Relaxed structures: amorphous SiO2/HfO2 with an oxide layer of 50% Be and 50% Sr

Each slab has the added oxide between SiO2 below and HfO2 above. Learned potentials melted, quenched and relaxed it. DFT then relaxed only its middle, for up to 12 steps.

A slab (Be4Hf24O104Si24Sr4), relaxed in r2SCAN:
160
Lattice="10.5 0 0 0 10.5 0 0 0 29" pbc="T T F"
O 4.485 0.013 5.076
O 4.401 7.62 5.139
O 4.502 2.638 5.623
O 2.312 8.982 5.716
Si 3.951 9.093 5.675
O 3.802 5.15 5.818
Si 5.057 1.201 6.073
O 6.688 1.162 6.238
Si 4.222 6.594 6.42
O 2.048 3.235 6.451
Si 3.596 3.694 6.467
O 0.42 6.954 6.853
Si 1.615 8.083 6.926
O 8.996 0.065 7.125
O 10.227 4.294 7.076
O 4.698 9.013 7.139
O 5.656 6.439 7.162
O 2.917 7.122 7.335
O 8.428 6.353 7.352
Si 7.608 0.792 7.554
O 4.47 0.941 7.591
Si 0.862 3.185 7.551
Si 9.959 5.845 7.592
O 0.477 1.61 7.734
O 0.916 9.347 7.727
Si 10.395 0.1 7.988
O 4.059 3.789 8.014
Si 6.963 6.134 8.054
O 6.933 4.547 8.345
Si 5.059 10.08 8.287
O 8.03 2.126 8.426
O 6.671 10.283 8.453
O 1.39 3.783 8.978
Si 7.222 3.277 9.229
O 10.198 5.727 9.205
O 6.997 7.049 9.37
Si 4.309 3.262 9.528
O 9.964 10.343 9.576
O 5.819 2.628 9.691
O 4.372 10.108 9.743
O 3.367 2.078 10.074
Si 0.719 4.778 10.066
O 1.859 0.032 10.41
O 8.16 3.729 10.4
O 4.251 4.609 10.434
Si 3.374 0.555 10.682
O 0.575 8.119 10.665
Si 0.514 9.73 10.715
O 1.728 5.791 10.817
Si 6.77 7.164 10.975
O 0.101 3.731 11.148
O 5.372 8.011 11.102
Sr 7.791 0.011 11.25
O 6.373 5.66 11.527
Si 1.572 7.212 11.604
O 2.875 8.199 11.584
Si 9.075 3.579 11.704
O 7.835 8.039 11.762
Si 4.889 5.075 11.851
O 3.695 0.563 12.241
O 10.353 10.051 12.155
Si 4.293 7.966 12.3
O 8.644 2.224 12.436
O 8.86 4.93 12.552
O 4.208 6.357 12.729
O 6.244 0.664 12.928
O 4.553 4.034 12.997
O 1.27 6.951 13.144
Be 4.824 0.16 13.406
O 4.722 8.871 13.551
Si 10.059 9.923 13.77
O 8.549 10.472 13.883
Sr 2.896 2.307 13.982
Si 8.67 5.001 14.143
Be 4.045 5.189 14.07
Hf 7.377 1.745 14.152
Sr 7.263 8.346 14.159
O 0.665 0.414 14.467
O 2.601 4.846 14.631
O 7.465 5.979 14.579
O 10.077 8.503 14.557
O 8.151 3.583 14.731
O 4.479 0.696 14.885
O 10.048 5.24 14.876
O 5.81 2.952 14.956
Hf 1.165 6.286 15.043
O 4.843 5.513 15.412
Hf 6.581 4.582 15.948
Sr 3.589 9.149 15.97
Si 0.381 0.604 16.1
O 7.248 1.245 16.129
Be 9.647 8.536 16.156
O 0.125 2.177 16.284
O 2.479 7.032 16.391
O 8.197 7.951 16.462
Hf 5.237 1.783 16.594
O 3.168 2.618 16.599
O 9.63 10.182 16.57
Hf 3.416 4.604 16.677
O 1.706 0.102 16.833
O 1.294 4.847 16.851
O 10.461 7.254 16.868
O 8.427 4.675 17.179
Be 6.871 8.085 17.224
O 5.362 3.795 17.347
O 6.532 9.53 17.426
O 4.164 0.371 17.524
Hf 10.254 3.676 17.545
O 6.586 6.631 17.756
Hf 8.057 0.54 17.939
Hf 8.719 6.53 17.896
O 4.248 8.213 18.143
Hf 1.498 6.669 18.219
Hf 2.512 1.256 18.341
O 3.24 5.366 18.585
O 9.169 2.184 18.67
O 6.253 1.272 18.772
O 10.296 5.412 18.841
O 1.168 3.076 19.006
Hf 5.275 9.78 19.02
O 8.78 9.772 19.186
Hf 4.846 6.658 19.262
O 3.738 2.545 19.476
O 0.726 7.917 19.459
O 1.059 0.569 19.639
O 3.527 0.014 19.815
O 8.633 7.064 19.894
O 6.045 8.177 20.005
Hf 10.261 2.003 20.418
O 3.387 7.165 20.497
Hf 2.512 3.772 20.611
Hf 9.852 8.995 20.726
Hf 5.196 1.948 20.812
O 5.847 5.757 20.85
Hf 9.932 5.668 20.921
O 5.99 0 20.994
O 1.446 5.371 21.138
Hf 2.349 0.28 21.373
O 9.539 3.704 21.42
O 9.498 0.536 21.516
O 1.597 2.208 21.546
Hf 7.211 7.323 21.455
O 4.231 3.832 21.648
O 7.019 2.411 21.711
O 1.064 9.335 21.677
O 10.477 7.246 21.925
Hf 2.068 7.404 21.928
O 8.154 9.002 22.072
O 4.065 1.022 22.197
O 8.275 5.745 22.161
Hf 7.787 0.661 22.631
O 3.185 9.136 22.629
Hf 5.105 9.587 22.61
Hf 4.873 5.545 22.671
Hf 7.911 3.788 22.846
O 5.671 7.615 22.781
O 3.119 6.276 23.173
O 6.257 4.546 23.645
O 8.51 2.132 23.75
O 6.345 10.468 23.801

A slab (Be4Hf24O104Si24Sr4), relaxed in r2SCAN:
160
Lattice="10.5 0 0 0 10.5 0 0 0 28" pbc="T T F"
O 0.985 2.749 5.011
O 1.237 5.369 5.137
O 4.037 5.784 5.209
O 2.121 0.061 5.385
O 10.129 0.573 5.386
O 2.299 7.861 5.363
O 9.185 4.072 5.593
Si 1.067 1.28 5.72
Si 0.334 4.105 5.708
O 6.572 4.59 5.697
Si 2.515 6.272 5.686
O 8.583 8.67 5.69
O 7.373 2.01 5.773
O 6.233 7.219 5.757
Si 5.492 5.781 6.023
Si 7.741 3.559 6.224
O 6.373 9.893 6.23
Si 1.964 9.177 6.26
Si 9.562 9.841 6.298
Si 7.108 8.425 6.389
Si 7.122 0.737 6.788
O 0.416 9.106 6.81
O 8.574 0.166 7.315
O 1.441 1.63 7.289
O 0.587 4.054 7.309
O 2.531 6.176 7.303
O 5.068 5.57 7.583
O 2.905 9.26 7.586
O 7.752 3.458 7.88
O 3.155 3.699 7.853
O 7.347 8.009 7.949
O 6.284 1.317 8.044
Si 1.657 3.068 8.025
Si 3.575 5.255 8.137
Si 6.868 2.529 8.937
Si 2.6 9.322 9.198
Si 7.633 8.442 9.49
O 2.014 0.301 9.55
O 1.304 2.88 9.582
O 3.459 5.576 9.746
O 5.717 3.219 9.752
O 1.373 8.337 9.751
O 9.226 8.713 9.819
O 4.012 9.043 9.829
O 6.704 9.645 9.923
O 8.035 1.988 9.992
O 7.197 7.046 10.22
Si 2.097 1.64 10.426
Sr 9.706 4.019 10.445
Be 5.275 9.563 10.413
O 3.568 2.055 10.736
Si 0.061 8.44 10.716
Be 5.03 2.407 10.882
Si 3.944 5.695 11.307
O 5.533 5.344 11.416
O 10.268 7.019 11.508
O 0.981 1.512 11.598
Si 7.745 1.711 11.61
Si 6.765 6.374 11.607
O 6.11 1.694 11.812
O 3.812 7.21 11.939
O 0.334 9.509 11.908
O 5.16 9.677 12.002
O 8.107 5.622 12.101
O 8.78 2.787 12.21
O 3.095 4.715 12.294
O 7.911 0.294 12.438
Be 6.129 0.246 12.704
Si 0.889 0.315 12.705
Si 9.518 6.201 12.719
O 6.314 7.471 12.701
Si 4.865 8.232 12.707
O 10.346 4.843 12.869
O 4.007 2.371 13.362
O 2.296 0.147 13.46
Si 3.024 3.614 13.538
O 10.279 0.792 13.834
O 1.552 2.992 13.779
Be 3.424 1.114 14.001
Hf 10.038 3.108 13.966
O 9.201 6.99 14.076
O 4.326 8.461 14.176
O 6.211 0.033 14.302
Hf 8.198 0.418 14.489
O 8.33 2.268 14.786
O 3.472 4.359 14.95
Sr 2.645 6.9 15.04
O 0.649 8.318 15.214
Si 9.659 7.857 15.396
O 3.791 0.988 15.533
O 8.61 9.139 15.576
O 10.371 4.022 15.674
Sr 1.304 0.115 15.834
Hf 4.942 9.582 15.806
Hf 3.866 2.991 16.447
O 5.866 7.865 16.43
O 3.128 8.99 16.439
O 9.236 7.085 16.804
O 9.758 1.433 17.034
O 2.099 2.359 17.211
O 5.603 2.453 17.269
O 2.212 6.777 17.309
O 6.357 10.198 17.261
Hf 7.518 8.331 17.388
Hf 10.372 3.339 17.474
O 3.92 4.513 17.84
O 8.8 4.419 18.144
Hf 2.558 8.559 18.298
O 1.176 10.104 18.34
O 0.772 4.789 18.61
O 8.617 9.468 18.572
O 3.886 10.246 18.614
Hf 5.729 1.01 18.654
Sr 6.32 4.681 18.664
Hf 9.625 6.183 18.727
Hf 9.373 0.672 18.821
Hf 2.597 5.625 18.795
Hf 2.373 1.165 18.875
O 7.699 6.979 18.989
O 7.612 1.723 19.237
O 0.508 2.045 19.322
O 3.815 7.28 19.305
O 0.73 7.356 19.314
O 4.11 2.156 19.362
O 2.365 0.752 20.927
O 5.874 0.755 20.925
O 9.375 0.755 20.921
O 2.362 6.004 20.929
O 5.872 6.009 20.925
O 9.369 6.008 20.931
O 2.367 3.276 21.127
O 5.87 3.28 21.117
O 9.368 3.282 21.119
O 2.377 8.529 21.124
O 5.877 8.532 21.116
O 9.38 8.53 21.124
Hf 0.616 2.162 21.41
Hf 4.12 2.164 21.413
Hf 7.622 2.164 21.406
Hf 0.626 7.412 21.417
Hf 4.126 7.415 21.411
Hf 7.626 7.415 21.411
Hf 2.368 4.747 22.512
Hf 5.871 4.749 22.506
Hf 9.369 4.748 22.512
Hf 2.378 9.998 22.513
Hf 5.879 9.997 22.507
Hf 9.379 10 22.508
O 0.621 0.787 22.882
O 4.123 0.789 22.881
O 7.63 0.789 22.876
O 0.614 3.596 22.939
O 4.122 3.6 22.937
O 7.618 3.598 22.935
O 0.62 6.037 22.889
O 4.119 6.039 22.878
O 7.617 6.041 22.884
O 0.631 8.845 22.945
O 4.133 8.848 22.939
O 7.626 8.848 22.937

A slab (Be4Hf24O104Si24Sr4), relaxed in r2SCAN:
160
Lattice="10.5 0 0 0 10.5 0 0 0 28" pbc="T T F"
O 5.09 1.649 5.141
O 3.092 10.142 5.124
O 2.459 2.173 5.157
O 7.808 2.2 5.406
O 2.63 7.328 5.431
Si 3.602 1.123 5.627
O 10.441 2.784 5.721
O 6.095 4.151 5.668
O 2.141 4.635 5.815
O 9.418 0.23 5.885
Si 6.279 2.517 5.858
O 0.182 6.115 5.877
Si 3.26 8.761 5.974
Si 1.507 3.139 6.054
Si 9.194 1.832 6.183
Si 1.749 6.162 6.207
O 4.846 8.746 6.198
O 8.343 5.433 6.314
O 9.32 8.074 6.441
O 6.265 6.781 6.614
Si 6.777 5.261 6.658
O 7.219 9.412 6.736
Si 9.443 6.507 6.813
Si 8.832 9.543 6.837
Si 6.088 8.315 7.104
O 3.617 1.126 7.258
O 6.202 2.205 7.457
O 2.619 8.9 7.452
O 1.699 2.822 7.649
O 8.988 1.961 7.808
O 1.749 6.509 7.814
O 6.53 4.688 8.158
Si 3.077 2.262 8.285
O 9.324 9.931 8.336
O 4.138 3.494 8.385
O 9.465 6.393 8.444
Si 5.746 3.326 8.535
Si 2.61 7.685 8.526
O 5.972 8.357 8.737
O 3.969 6.852 8.84
Si 9.218 0.872 8.998
Be 4.999 6.263 9.644
O 0.067 1.278 9.76
O 3.055 1.684 9.775
O 1.841 8.3 9.82
O 6.436 3.179 10.014
Si 9.149 6.555 10.025
O 8.125 0.466 10.147
Si 5.455 8.432 10.312
O 7.852 5.535 10.352
O 8.6 8.103 10.39
O 9.164 3.303 10.474
O 4.065 9.181 10.55
Si 7.691 3.95 10.799
O 5.541 6.888 10.859
Si 10.354 2.319 10.986
Si 8.028 9.537 10.952
O 10.235 6.149 11.079
Si 2.541 9.029 11.129
O 6.467 9.299 11.195
Si 2.601 1.645 11.351
O 1.356 2.814 11.354
O 2.08 0.073 11.521
O 9.856 1.606 12.308
O 7.377 3.954 12.361
O 2.324 8.07 12.385
O 3.602 2.109 12.471
O 8.59 9.78 12.45
Sr 1.379 5.743 12.619
Sr 7.749 6.495 12.815
Si 9.132 0.562 13.302
Be 4.138 2.529 13.907
O 5.063 3.941 13.984
O 10.286 6.918 14.046
O 8.136 1.574 14.11
O 10.222 0.019 14.313
Hf 6.951 3.262 14.313
O 5.597 6.557 14.289
O 5.501 1.576 14.407
Be 4.614 5.317 14.436
Sr 1.26 8.813 14.397
O 5.763 9.279 14.443
O 8.305 4.909 14.633
O 2.928 2.627 15.115
O 0.723 4.397 15.059
O 3.196 5.398 15.103
Si 5.458 0.2 15.229
Si 5.432 7.866 15.212
Be 2.277 4.071 15.387
Sr 10.225 2.101 15.518
Hf 9.814 5.766 15.523
O 3.929 0.129 15.814
O 3.908 7.918 15.773
O 7.052 3.49 16.33
O 6.513 0.134 16.519
O 6.503 7.813 16.494
O 9.395 7.617 16.645
O 1.613 0.364 16.831
O 1.64 7.589 16.773
O 9.315 0.291 16.937
Hf 3.123 1.894 17.025
O 2.381 4.008 17.093
Hf 3.14 6.076 17.076
Hf 8.293 9.188 17.163
Hf 3.056 9.247 17.259
O 4.99 5.45 17.581
O 10.214 5.458 17.653
O 4.906 2.44 17.752
O 10.186 2.431 17.955
Hf 6.363 3.889 18.06
O 4.022 7.714 18.238
O 4.041 0.118 18.295
Hf 0.33 7.434 18.315
Hf 0.276 0.439 18.373
Hf 5.911 0.678 18.417
Hf 0.822 3.944 18.43
Hf 5.916 7.2 18.401
O 9.644 9.094 18.717
O 2.015 2.121 18.845
O 1.931 5.865 18.848
O 1.686 9.181 18.832
O 6.901 9.179 18.767
O 7.175 2.187 18.918
O 7.184 5.68 18.865
O 5.913 0.446 20.517
O 0.664 0.451 20.506
O 0.659 3.947 20.506
O 5.909 3.941 20.519
O 0.661 7.449 20.507
O 5.91 7.437 20.519
O 3.193 0.446 20.701
O 8.441 0.444 20.711
O 8.436 3.941 20.719
O 3.189 3.95 20.703
O 3.19 7.449 20.703
O 8.439 7.444 20.714
Hf 2.075 2.197 20.985
Hf 7.324 2.192 21.006
Hf 2.074 5.698 20.987
Hf 7.324 5.692 21.005
Hf 2.075 9.198 20.987
Hf 7.327 9.194 21.001
Hf 4.659 0.445 22.098
Hf 9.916 0.445 22.096
Hf 4.657 3.946 22.1
Hf 9.916 3.942 22.098
Hf 4.658 7.445 22.1
Hf 9.914 7.444 22.097
O 0.712 2.198 22.463
O 3.512 2.197 22.514
O 5.954 2.192 22.478
O 8.769 2.191 22.531
O 0.71 5.696 22.464
O 3.512 5.699 22.519
O 5.955 5.69 22.478
O 8.77 5.696 22.527
O 0.71 9.2 22.462
O 3.511 9.196 22.522
O 5.954 9.194 22.468
O 8.768 9.196 22.527

A slab (Be4Hf24O104Si24Sr4), relaxed in r2SCAN:
160
Lattice="10.5 0 0 0 10.5 0 0 0 28" pbc="T T F"
O 4.387 8.602 5.112
O 2.157 7.042 5.252
O 7.006 9.18 5.277
O 1.742 9.541 5.33
O 4.971 0.527 5.522
O 9.665 8.575 5.539
Si 2.89 8.423 5.687
Si 5.517 9.542 5.828
O 10.315 5.756 5.931
O 5.868 2.868 5.966
O 2.182 4.626 5.991
O 7.888 6.806 6.035
O 10.125 0.453 6.059
O 8.047 4.34 6.136
Si 8.16 8.385 6.11
Si 0.329 9.527 6.149
Si 1.388 6 6.229
O 3.144 2.26 6.274
Si 4.702 1.822 6.433
O 0.4 2.81 6.45
Si 8.85 5.644 6.6
Si 1.938 3.24 6.754
Si 7.188 3.207 6.858
Si 9.874 1.693 7.031
O 8.286 2.009 7.014
O 3.113 8.473 7.304
O 5.635 9.435 7.442
O 8.072 8.752 7.705
O 0.643 9.047 7.687
O 1.496 6.551 7.76
O 4.987 1.571 8.026
O 8.966 5.626 8.223
Si 1.843 8.073 8.228
O 1.97 3.516 8.339
O 6.578 3.609 8.328
O 10.328 1.296 8.516
Si 6.776 9.222 8.569
Si 5.504 2.673 9.107
O 7.085 0.004 9.561
O 2.113 8.398 9.747
Si 2.506 3.094 9.788
O 4.122 3.237 9.754
Si 9.242 5.662 9.774
O 6.564 8.075 9.769
Si 0.251 1.359 10.065
O 1.878 1.615 10.11
O 0.264 5.301 10.116
O 9.013 7.208 10.165
O 6.212 2.17 10.443
O 8.052 4.778 10.426
O 9.977 2.621 10.745
O 10.381 0.011 10.869
Si 7.68 7.691 10.918
Si 6.826 0.771 11.014
O 2.179 3.926 11.131
Si 1.931 7.995 11.291
Si 1.215 5.228 11.447
O 2.313 6.448 11.427
O 8.261 9.012 11.719
O 0.41 8.199 11.803
O 8.125 1.293 11.907
Si 7.305 4.9 11.885
Si 9.852 9.409 11.943
O 7.295 6.578 12.047
O 5.801 0.283 12.129
O 2.917 8.963 12.135
Si 9.156 2.549 12.162
O 5.857 4.401 12.193
Sr 4.513 2.615 12.498
O 8.38 3.884 12.714
O 0.398 5.218 12.766
O 10.276 2.179 13.273
O 9.856 9.836 13.497
Si 3.042 9.076 13.733
Sr 6.882 10.169 14.232
O 2.186 10.346 14.31
O 2.633 7.594 14.427
O 4.52 9.169 14.406
Hf 0.071 0.746 14.673
Sr 0.101 4.199 14.732
Be 3.402 5.99 14.655
O 2.74 4.656 14.814
O 4.182 2.033 15.013
Be 2.961 0.975 15.234
O 8.697 1.271 15.211
O 1.671 2.097 15.298
Be 3.06 3.24 15.399
Be 3.985 8.017 15.369
O 4.602 6.552 15.458
Sr 1.388 7.132 16.611
O 0.154 0.354 16.724
O 9.905 5.626 16.744
O 6.58 0.524 16.777
O 3.17 0.557 16.839
O 3.613 8.334 16.892
O 9.93 8.357 16.924
O 6.703 3.03 16.964
O 3.207 3.177 17.041
O 6.895 5.779 17.044
O 6.868 8.333 16.959
Hf 8.345 1.774 17.108
O 10.209 2.932 17.067
Hf 4.974 1.777 17.189
Hf 5.294 7.04 17.292
Hf 1.483 1.778 17.426
Hf 8.525 6.979 17.46
O 1.574 5.468 18.311
O 8.538 0.3 18.472
Hf 6.781 4.357 18.515
Hf 10.227 4.448 18.46
O 4.827 5.535 18.511
Hf 3.23 9.618 18.482
Hf 10.312 9.6 18.453
Hf 6.739 9.717 18.474
Hf 3.177 4.402 18.633
O 4.948 0.322 18.661
O 1.542 0.341 18.832
O 5.018 3.008 18.936
O 8.434 3.057 18.912
O 8.557 5.581 18.938
O 1.521 8.345 18.868
O 1.478 3.054 19.03
O 5.09 8.29 18.977
O 8.484 8.32 19.031
O 3.251 4.198 20.637
O 6.753 4.194 20.636
O 10.25 4.197 20.635
O 3.258 9.443 20.632
O 6.752 9.446 20.634
O 10.259 9.448 20.631
O 3.254 1.669 20.823
O 6.749 1.669 20.827
O 10.251 1.672 20.829
O 3.252 6.918 20.833
O 6.756 6.916 20.824
O 10.248 6.92 20.83
Hf 1.502 2.787 21.115
Hf 5.001 2.789 21.117
Hf 8.5 2.787 21.118
Hf 1.501 8.034 21.115
Hf 5.005 8.035 21.116
Hf 8.501 8.037 21.115
Hf 3.254 0.199 22.214
Hf 6.75 0.201 22.218
Hf 10.253 0.199 22.216
Hf 3.249 5.448 22.222
Hf 10.247 5.449 22.221
Hf 6.752 5.45 22.219
O 1.506 1.345 22.639
O 4.999 1.35 22.645
O 8.499 1.349 22.644
O 1.499 4.153 22.591
O 4.998 4.157 22.592
O 8.499 4.157 22.591
O 1.495 6.595 22.645
O 5.004 6.598 22.643
O 1.506 9.403 22.586
O 5.005 9.406 22.589
O 8.505 9.409 22.583
O 8.498 6.601 22.65

A slab (Be4Hf24O104Si24Sr4), relaxed in r2SCAN:
160
Lattice="10.5 0 0 0 10.5 0 0 0 28" pbc="T T F"
O 1.002 2.716 5.242
O 2.104 0.169 5.305
O 2.278 7.878 5.264
O 9.487 4.816 5.36
O 1.642 5.239 5.371
O 3.65 2.209 5.508
O 10.461 9.365 5.567
Si 0.465 4.179 5.785
Si 1.547 9.244 5.846
Si 2.14 1.703 5.857
O 4.192 6.049 5.95
O 7.857 9.764 5.913
O 6.905 5.936 6.008
Si 2.596 6.413 5.969
O 9.032 7.354 5.95
O 5.622 3.816 6.106
Si 8.516 5.862 6.221
O 6.033 1.217 6.279
Si 9.152 8.893 6.379
Si 4.952 2.414 6.455
Si 5.515 5.344 6.622
Si 6.982 0.121 6.981
O 0.287 3.91 7.375
O 1.738 9.137 7.45
O 2.01 1.713 7.493
O 2.138 6.531 7.524
O 8.753 5.523 7.785
O 6.092 9.52 7.811
O 8.085 0.843 7.965
O 4.447 2.524 8.006
O 9.304 9.105 8.014
O 5.449 5.414 8.258
Si 2.284 7.912 8.346
O 3.814 0.083 8.373
Si 3.244 1.565 8.535
Si 9.769 4.477 8.475
O 3.886 8.082 8.595
Si 4.805 9.402 8.782
Si 8.888 10.312 9.022
O 8.821 3.315 9.126
O 1.516 7.915 9.727
Si 5.32 4.842 9.765
O 0.009 5.023 9.823
O 10.097 0.455 9.912
O 2.653 2.112 9.915
O 6.322 3.577 9.903
O 7.962 9.572 10.125
O 3.874 4.303 10.205
O 5.414 9.301 10.257
Si 7.832 3.5 10.386
O 5.705 6.009 10.788
O 9.717 7.117 11.011
Si 3.046 3.207 11.085
Si 0.706 7.763 11.135
O 8.206 4.926 11.18
Si 9.759 5.501 11.209
Si 6.769 9.317 11.17
O 7.984 2.325 11.433
Sr 3.857 7.714 11.425
Si 0.07 0.24 11.493
O 0.491 9.211 11.741
O 3.389 9.936 11.81
O 1.31 1.132 11.994
O 2.105 4.056 12.034
O 1.672 6.827 11.989
O 6.728 0.106 12.159
O 3.736 2.157 12.172
O 6.738 8.062 12.16
O 9.325 0.465 12.497
Si 2.865 0.744 12.471
Si 7.886 1.189 12.553
O 10.361 5.167 12.649
Be 1.501 5.354 12.671
Hf 6.479 5.942 12.726
O 4.579 6.279 13.267
O 6.427 4.131 13.495
O 2.88 0.72 14.114
O 7.513 1.545 14.05
O 2.136 5.59 14.208
Si 3.457 6.525 14.443
O 7.455 6.593 14.369
O 3.113 8.12 14.376
Sr 3.188 3.236 14.576
Sr 7.052 9.252 14.584
Sr 9.979 6.377 14.809
Hf 7.025 3.206 15.114
O 9.361 8.998 15.167
O 9.059 3.614 15.307
Hf 3.241 9.75 15.484
O 4.194 6.107 15.809
Be 6.83 6.382 15.796
O 5.202 2.674 15.864
O 5.063 10.335 15.875
O 6.898 4.938 16.446
O 6.614 7.736 16.542
O 1.622 10.416 16.469
Hf 10.206 9.643 16.718
O 7.396 1.46 16.802
O 1.749 3.102 16.786
Hf 10.082 3.196 16.865
O 0.194 5.15 17.096
Be 3.969 6.873 17.089
O 0.442 7.783 17.108
O 3.456 8.383 17.174
Hf 5.381 1.258 17.266
O 10.07 1.186 17.426
Be 10.149 6.478 17.878
O 3.587 1.229 18.067
Hf 1.701 1.217 18.238
O 3.149 6.159 18.198
O 8.63 6.539 18.187
O 8.758 9.585 18.155
O 8.707 3.27 18.338
Hf 1.817 4.682 18.306
Hf 7.271 8.073 18.344
Hf 7.177 4.672 18.419
Hf 1.976 8.022 18.447
Hf 8.151 1.061 18.536
O 6.339 10.207 18.721
O 6.099 2.941 18.816
O 6.117 6.415 18.941
O 1.069 9.848 18.91
O 0.883 2.967 19.009
O 0.779 6.379 19.03
O 7.322 1.185 20.548
O 2.075 1.189 20.56
O 2.079 4.686 20.566
O 7.325 4.691 20.55
O 2.076 8.181 20.559
O 7.324 8.183 20.554
O 4.796 1.177 20.748
O 10.051 1.187 20.749
O 10.05 8.185 20.748
O 4.801 4.68 20.757
O 10.052 4.684 20.754
O 4.799 8.178 20.754
Hf 0.669 2.935 21.048
Hf 5.912 2.929 21.032
Hf 0.67 6.434 21.045
Hf 5.918 6.43 21.042
Hf 0.667 9.934 21.039
Hf 5.913 9.93 21.037
Hf 3.331 1.176 22.145
Hf 8.579 1.184 22.133
Hf 3.334 4.677 22.15
Hf 8.579 4.684 22.137
Hf 3.331 8.176 22.145
Hf 8.582 8.184 22.136
O 2.039 2.929 22.523
O 7.287 2.936 22.499
O 2.039 6.436 22.522
O 7.289 6.435 22.515
O 2.04 9.933 22.511
O 7.287 9.94 22.506
O 4.483 2.924 22.567
O 9.727 2.933 22.569
O 4.483 6.426 22.572
O 9.729 6.436 22.563
O 4.482 9.926 22.57
O 9.729 9.934 22.562

A slab (Be4Hf24O104Si24Sr4), relaxed in r2SCAN:
160
Lattice="10.5 0 0 0 10.5 0 0 0 28" pbc="T T F"
O 3.56 4.599 5.079
O 1.228 3.155 5.282
O 6.222 5.467 5.333
O 5.62 2.829 5.405
O 1.014 5.761 5.432
O 0.452 0.403 5.676
Si 5.069 4.354 5.725
Si 2.032 4.522 5.731
O 8.871 6.285 5.747
O 6.392 0.08 5.79
O 6.923 8.059 5.854
O 0.21 8.219 5.936
Si 7.275 6.494 6.088
Si 0.953 1.858 6.243
Si 10.4 6.647 6.233
Si 6.131 1.59 6.357
Si 10.399 9.663 6.609
Si 7.186 9.444 6.669
O 8.786 9.761 6.779
O 2.431 1.623 6.852
O 7.603 1.926 6.916
O 10.278 2.245 7.297
O 4.848 4.446 7.332
O 2.263 4.556 7.343
O 5.017 1.381 7.51
O 8.531 4.134 7.672
O 7.056 6.276 7.679
Si 8.781 2.547 7.804
O 0.083 6.417 7.843
Si 3.51 1.493 8.044
O 0.661 9.747 8.055
O 6.623 9.384 8.204
Si 3.548 4.322 8.301
Si 7.683 5.137 8.61
O 3.064 0.186 8.853
O 3.448 2.837 8.949
O 2.603 8.171 8.993
O 3.664 5.713 9.131
Si 1.885 9.61 9.088
O 8.678 1.638 9.203
Si 10.381 5.913 9.393
O 5.266 7.952 9.51
O 0.545 4.417 9.597
O 8.78 5.81 9.604
Si 3.809 7.263 9.645
O 6.614 4.489 9.652
Si 6.602 9.018 9.821
O 8.37 9.18 9.801
Si 8.311 0.288 10.082
O 6.678 0.246 10.394
O 1.155 10.028 10.484
O 0.421 6.73 10.732
O 0.591 2.163 10.996
Si 1.018 3.718 10.99
Si 6.23 4.645 11.221
O 3.404 7.185 11.19
O 2.564 3.834 11.308
Si 0.408 0.613 11.4
O 9.276 0.45 11.451
O 4.666 5.058 11.498
O 6.516 8.529 11.492
O 6.142 3.162 11.894
O 7.045 5.852 11.952
O 3.8 1.168 12.164
O 0.253 4.583 12.198
Si 0.538 6.251 12.316
Si 3.655 6.152 12.435
Hf 4.102 3.209 12.455
Si 6.505 7.311 12.548
Sr 6.319 0.643 12.786
O 1.12 0.341 12.865
O 2.016 6.56 12.977
O 4.954 7.04 13.121
Si 2.676 0.865 13.319
O 9.928 6.754 13.372
O 3.626 4.913 13.678
O 2.317 2.421 13.761
O 7.432 7.764 13.768
Be 8.535 6.758 14.124
Sr 9.464 3.832 14.231
O 4.787 2.684 14.381
O 3.197 10.298 14.396
O 7.478 1.986 14.597
Sr 0.506 9.333 14.896
Sr 3.905 7.968 15.025
O 8.09 5.597 15.07
Be 6.079 2.477 15.315
Hf 3.06 3.607 15.261
O 1.18 4.473 15.382
Be 8.485 1.521 15.621
O 9.319 0.238 15.882
O 10.213 7.492 16.301
O 6.148 3.747 16.374
O 2.612 1.95 16.487
O 5.265 9.215 16.482
O 5.634 1.378 16.552
O 9.083 2.588 16.642
O 2.31 9.53 16.639
Hf 7.138 5.419 16.817
Hf 0.739 5.784 16.811
O 5.351 6.486 16.779
O 2.526 6.828 16.772
Hf 3.958 0.236 16.955
O 3.395 4.377 17.28
Be 3.84 5.967 17.418
O 9.234 5.447 17.463
Hf 9.341 0.336 17.858
O 8.023 9.325 17.984
Hf 6.033 2.595 18.106
Hf 9.291 7.757 18.121
Hf 5.629 8.14 18.123
Hf 2.222 2.857 18.223
O 0.771 4.242 18.214
Hf 2.175 8.363 18.228
Hf 9.311 3.546 18.342
O 0.185 9.38 18.268
O 7.356 4.145 18.498
O 7.359 6.908 18.506
O 3.967 9.491 18.601
O 7.702 1.535 18.68
O 0.402 1.702 18.659
O 4.066 1.755 18.651
O 0.658 6.886 18.724
O 3.988 6.89 18.736
O 2.277 2.813 20.337
O 5.78 2.817 20.334
O 9.271 2.819 20.338
O 2.293 8.062 20.33
O 5.787 8.066 20.33
O 9.279 8.067 20.337
O 2.282 0.287 20.526
O 5.786 0.29 20.525
O 9.284 0.289 20.529
O 2.285 5.535 20.53
O 5.785 5.537 20.532
O 9.285 5.541 20.54
Hf 0.533 1.403 20.82
Hf 4.034 1.404 20.815
Hf 7.534 1.409 20.817
Hf 0.538 6.65 20.82
Hf 4.037 6.653 20.817
Hf 7.534 6.656 20.822
Hf 2.283 4.067 21.922
Hf 5.782 4.067 21.922
Hf 9.281 4.068 21.927
Hf 2.288 9.315 21.915
Hf 5.786 9.318 21.915
Hf 9.285 9.32 21.92
O 0.527 2.771 22.293
O 4.032 2.773 22.289
O 7.526 2.775 22.295
O 4.031 5.216 22.348
O 0.542 8.021 22.287
O 4.041 8.024 22.288
O 7.531 8.026 22.294
O 0.535 10.462 22.346
O 4.035 10.466 22.34
O 7.537 10.469 22.343
O 0.537 5.213 22.352
O 7.532 5.218 22.352
